Orthorhombic In2S2Se from first principles

This crystal was modelled from Sc2S2Se (Immm; itself a constructed crystal) by replacing Sc by In.

The geometry is from HSE06 (our DFT code, 420 eV cutoff) under symmetry constraints. Values from r2SCAN (our DFT code) and the machine-learned potential PET-MAD-S 1.6 follow a separate relaxation.

Computing times, on virtual CPUs of a shared AMD EPYC server
Method | k-points | One run
HSE06 (our DFT code) | 7×7×7 | 50 s on 4 CPUs
r2SCAN (our DFT code) | 7×7×7 | 40 s on 1 CPU
SCAN (VASP) | 7×7×7 | not given
mTASK (VASP) | 7×7×7 | not given
revM06 (VASP) | 4×4×4 | not given
PET-MAD-S 1.6 | n/a | under 1 s on 1 CPU
One run is the wall time to compute the 5-atom cell from scratch, at fixed geometry with those k-points, plus any analysis of its bands, orbitals and charges, which differs between methods.

A machine-learned potential finds that this structure, once disturbed, distorts and gains at least 73 meV per atom. The formation energy's elemental references include the S8 molecule.

Property | Method and value
Band gap (eV) | HSE06 gives 1.06, r2SCAN gives 0.74
Formation energy (eV/atom) | HSE06 gives −0.554, r2SCAN gives −0.658, PET-MAD-S 1.6 gives −0.675
Volume per atom (Å³) | HSE06 gives 24.65, r2SCAN gives 24.66, PET-MAD-S 1.6 gives 24.57
Bulk modulus (GPa) | PET-MAD-S 1.6 gives 48
Harmonic-mean electron mass (m_e) | r2SCAN gives 0.783
Shear modulus (GPa) | PET-MAD-S 1.6 gives 28

In HSE06 the gap is indirect. revM06 typically makes a semiconductor's gap 1.3 eV too wide. The hybrid revM06 in the program VASP disagrees on the band gap, giving 2.63 eV. All-electron PBEsol in the program FLEUR disagrees on the harmonic-mean electron mass, giving 0.080 m_e.

At 0 K, HSE06 finds it unstable, with imaginary vibration at the zone centre (down to 43i cm⁻¹).

The crystal is orthorhombic (Immm). Its primitive cell in fractional coordinates:
a, b, c = 3.809, 5.336, 6.893 Å; α, β, γ = 112.77°, 106.04°, 90°
S 0.1934 0.6934 0.3869
S 0.8066 0.3066 0.6131
In 0.8361 0.8361 0.6721
In 0.1639 0.1639 0.3279
Se 0.5 0 0

In has 4 S at 2.57 to 2.69 and 2 Se at 2.75 Å.